Relaxed structures from a DFT study of interstitial H at the quadruple Shockley stacking fault (4,4) on (0001) in SiC (P63mc); 4H polytype

They can include metastable forms, forms that only their symmetry keeps from distorting, and reference structures, such as a clean host or a free molecule. Many lattices were held, and may come from another functional. Learned potentials proposed many of the starting structures, and made any amorphous part.

A periodic cell with the fault and a point defect at one site (144 C, 1 H and 144 Si atoms, charge +1), relaxed in r2SCAN:
289
Lattice="9.2277 -5.3276 0 0 10.6552 0 0 0 30.1986" pbc="T T T"
Si 7.682 -2.661 0.015
Si 6.16 -0.001 0.015
Si 9.226 0.006 0.014
Si 7.702 2.666 0.015
Si 3.078 5.329 0.021
Si 6.157 5.334 0.014
Si 9.223 5.327 0.015
Si 1.543 7.99 0.011
Si 4.613 7.991 0.012
Si 1.472 2.685 0.076
Si 4.683 2.684 0.076
C 4.613 -2.658 1.899
C 7.689 -2.661 1.903
C -0.001 0.004 1.902
C 3.077 0.02 1.875
C 6.155 0.004 1.902
C 1.529 2.671 1.932
C 4.625 2.671 1.931
C 7.692 2.667 1.903
C 0.002 5.333 1.902
C 3.077 5.329 1.907
C 6.153 5.332 1.902
C 1.541 7.998 1.898
Si 9.217 -3.553 2.548
Si 6.151 -3.547 2.534
Si 1.537 -0.881 2.526
Si 4.617 -0.881 2.526
Si 7.692 -0.885 2.535
Si 3.077 1.784 2.542
Si 6.164 1.775 2.548
Si 7.69 4.442 2.535
Si 1.536 4.452 2.547
Si 4.618 4.452 2.547
Si 0.003 7.109 2.534
Si 3.077 7.109 2.534
C 9.225 -3.551 4.421
C 6.151 -3.549 4.413
C 1.541 -0.883 4.407
C 4.612 -0.883 4.407
C 7.691 -0.886 4.414
C 3.076 1.778 4.416
C 6.156 1.777 4.421
C 1.538 4.444 4.421
C 4.615 4.444 4.421
C 7.69 4.442 4.414
C 0.002 7.106 4.414
C 3.076 7.107 4.413
Si 3.077 -1.773 5.049
Si 6.151 -1.773 5.049
Si 0.002 8.882 5.049
Si 7.687 -4.438 5.055
Si 9.227 -1.774 5.055
Si 1.538 0.889 5.053
Si 4.615 0.889 5.053
Si 7.694 0.889 5.054
Si 3.077 3.556 5.055
Si 6.154 3.554 5.054
Si 1.539 6.22 5.054
Si 4.614 6.22 5.054
C 7.688 -4.439 6.94
C 3.076 -1.775 6.936
C 6.151 -1.774 6.936
C 1.538 0.888 6.938
C 4.614 0.888 6.938
C 7.691 0.888 6.939
C 0 3.552 6.939
C 3.076 3.552 6.939
C 6.152 3.552 6.939
C 1.539 6.217 6.94
C 4.613 6.217 6.939
C 0.001 8.881 6.936
Si 6.151 -3.55 7.567
Si 1.539 -0.887 7.567
Si 4.614 -0.887 7.567
Si 7.689 -0.887 7.568
Si 0 1.776 7.568
Si 3.076 1.776 7.568
Si 6.153 1.776 7.568
Si 1.538 4.44 7.568
Si 4.614 4.441 7.568
Si 7.69 4.44 7.568
Si 0.001 7.105 7.568
Si 3.076 7.105 7.568
C 6.152 -3.551 9.449
C 1.539 -0.888 9.449
C 4.615 -0.888 9.449
C 7.69 -0.888 9.449
C 0.001 1.776 9.449
C 3.077 1.776 9.45
C 6.152 1.776 9.449
C 1.539 4.44 9.45
C 4.614 4.44 9.45
C 7.691 4.439 9.449
C 0.001 7.104 9.449
C 3.076 7.104 9.45
Si 4.614 -2.664 10.078
Si 7.69 -2.664 10.078
Si 0.001 0 10.078
Si 3.077 0 10.078
Si 6.152 0 10.078
Si 1.539 2.664 10.078
Si 4.615 2.664 10.078
Si 7.691 2.664 10.078
Si 0 5.328 10.078
Si 3.077 5.328 10.078
Si 6.153 5.328 10.078
Si 1.539 7.992 10.078
C 4.615 -2.664 11.963
C 7.691 -2.664 11.962
C 0.001 -0.001 11.962
C 3.077 -0.001 11.963
C 6.153 -0.001 11.962
C 1.539 2.663 11.963
C 4.615 2.663 11.962
C 7.691 2.663 11.962
C 0.001 5.327 11.962
C 3.077 5.327 11.963
C 6.153 5.327 11.962
C 1.539 7.991 11.962
Si 7.691 -4.44 12.589
Si 3.077 -1.777 12.589
Si 6.153 -1.777 12.589
Si 1.539 0.887 12.588
Si 4.615 0.887 12.589
Si 7.691 0.887 12.588
Si 0.001 3.551 12.589
Si 3.077 3.551 12.589
Si 6.153 3.551 12.588
Si 1.539 6.215 12.588
Si 4.615 6.215 12.589
Si 0.001 8.879 12.589
C 7.691 -4.441 14.474
C 3.077 -1.778 14.475
C 6.153 -1.778 14.474
C 1.539 0.887 14.474
C 4.615 0.886 14.475
C 7.691 0.887 14.474
C 0.001 3.55 14.474
C 3.077 3.55 14.475
C 6.153 3.55 14.474
C 1.539 6.214 14.474
C 4.615 6.214 14.474
C 0.002 8.878 14.474
Si 6.153 -3.554 15.103
Si 1.539 -0.889 15.104
Si 4.615 -0.89 15.104
Si 7.691 -0.89 15.103
Si 0.001 1.774 15.104
Si 3.077 1.774 15.104
Si 6.153 1.774 15.103
Si 1.539 4.438 15.104
Si 4.615 4.438 15.103
Si 7.691 4.438 15.103
Si 0.002 7.102 15.103
Si 3.077 7.101 15.103
C 4.616 -0.891 16.997
C 7.692 -0.891 16.997
C 0.002 1.773 16.997
C 3.078 1.773 16.997
C 6.154 1.773 16.997
C 1.54 4.437 16.997
C 4.615 4.437 16.997
C 7.691 4.437 16.997
C 0.002 7.101 16.997
C 3.078 7.101 16.997
C 6.153 7.101 16.997
C 1.54 9.765 16.997
Si 6.154 -1.779 17.617
Si 1.54 0.885 17.618
Si 4.616 0.885 17.618
Si 7.692 0.885 17.617
Si 0.002 3.549 17.618
Si 3.077 3.549 17.617
Si 6.154 3.549 17.617
Si 1.54 6.213 17.617
Si 4.615 6.213 17.617
Si 7.691 6.213 17.617
Si 0.002 8.877 17.617
Si 3.078 8.876 17.617
C 6.153 -1.779 19.508
C 1.54 0.885 19.508
C 4.615 0.885 19.508
C 7.691 0.885 19.508
C 0.001 3.549 19.508
C 3.077 3.548 19.508
C 6.153 3.548 19.508
C 1.539 6.212 19.508
C 4.615 6.212 19.508
C 7.691 6.213 19.508
C 0.002 8.876 19.508
C 3.078 8.876 19.508
Si 7.691 -2.667 20.129
Si 3.078 -0.004 20.128
Si 6.154 -0.004 20.128
Si 1.54 2.66 20.128
Si 4.615 2.66 20.128
Si 7.692 2.66 20.129
Si 0.001 5.324 20.129
Si 3.077 5.324 20.129
Si 6.153 5.324 20.129
Si 1.539 7.988 20.128
Si 4.616 7.987 20.128
Si 0.001 10.652 20.128
C 7.69 -2.667 22.022
C 3.077 -0.005 22.022
C 6.153 -0.004 22.021
C 1.539 2.66 22.023
C 4.616 2.66 22.023
C 7.692 2.66 22.021
C 0.001 5.324 22.022
C 3.077 5.323 22.022
C 6.153 5.323 22.022
C 1.539 7.986 22.021
C 4.615 7.986 22.021
C 0.001 10.651 22.021
Si 4.616 -0.895 22.637
Si 7.691 -0.892 22.642
Si -0.001 1.772 22.638
Si 3.078 1.771 22.637
Si 6.156 1.772 22.638
Si 1.538 4.437 22.64
Si 4.616 4.436 22.64
Si 7.691 4.436 22.642
Si 0.002 7.099 22.642
Si 3.077 7.098 22.642
Si 6.153 7.098 22.642
Si 1.539 9.76 22.637
C 9.225 -3.556 24.532
C 4.617 -0.899 24.531
C 7.692 -0.894 24.536
C 3.078 1.768 24.539
C 6.158 1.771 24.533
C 1.538 4.435 24.535
C 4.618 4.435 24.535
C 7.692 4.434 24.536
C 0.002 7.097 24.536
C 3.078 7.097 24.536
C 6.154 7.096 24.536
C 1.539 9.757 24.531
Si 1.527 0.874 25.135
Si 4.63 0.873 25.136
Si 3.078 3.554 25.142
Si 6.157 -1.785 25.16
Si 7.694 0.881 25.163
Si 0 3.546 25.161
Si 6.156 3.546 25.161
Si 1.54 6.21 25.162
Si 4.616 6.21 25.162
Si 7.69 6.209 25.163
Si -0.001 8.87 25.161
Si 3.078 8.87 25.158
C 1.52 0.864 27.045
C 4.637 0.864 27.046
C 6.156 -1.786 27.058
C 7.691 0.881 27.063
C -0.001 3.545 27.06
C 3.078 3.535 27.054
C 6.157 3.545 27.06
C 1.541 6.205 27.062
C 4.616 6.205 27.062
C 7.694 6.209 27.063
C 0 8.869 27.058
C 3.078 8.869 27.058
Si 3.078 1.712 27.485
Si 9.221 -3.551 27.687
Si 4.621 -0.912 27.678
Si 7.689 -0.893 27.686
Si 6.164 1.777 27.688
Si 1.527 4.435 27.683
Si 4.63 4.435 27.683
Si 7.695 4.434 27.686
Si 0.002 7.096 27.685
Si 3.078 7.093 27.686
Si 6.155 7.096 27.685
Si 1.535 9.743 27.678
H 3.074 2.69 28.915
C 9.224 -3.553 29.577
C 6.15 -3.549 29.572
C 1.54 -0.879 29.563
C 4.616 -0.879 29.563
C 7.692 -0.888 29.573
C 3.078 1.831 29.624
C 6.159 1.774 29.577
C 1.538 4.433 29.579
C 4.618 4.432 29.579
C 7.692 4.439 29.574
C 0.005 7.106 29.572
C 3.078 7.101 29.572
Si 3.078 -0.023 30.19
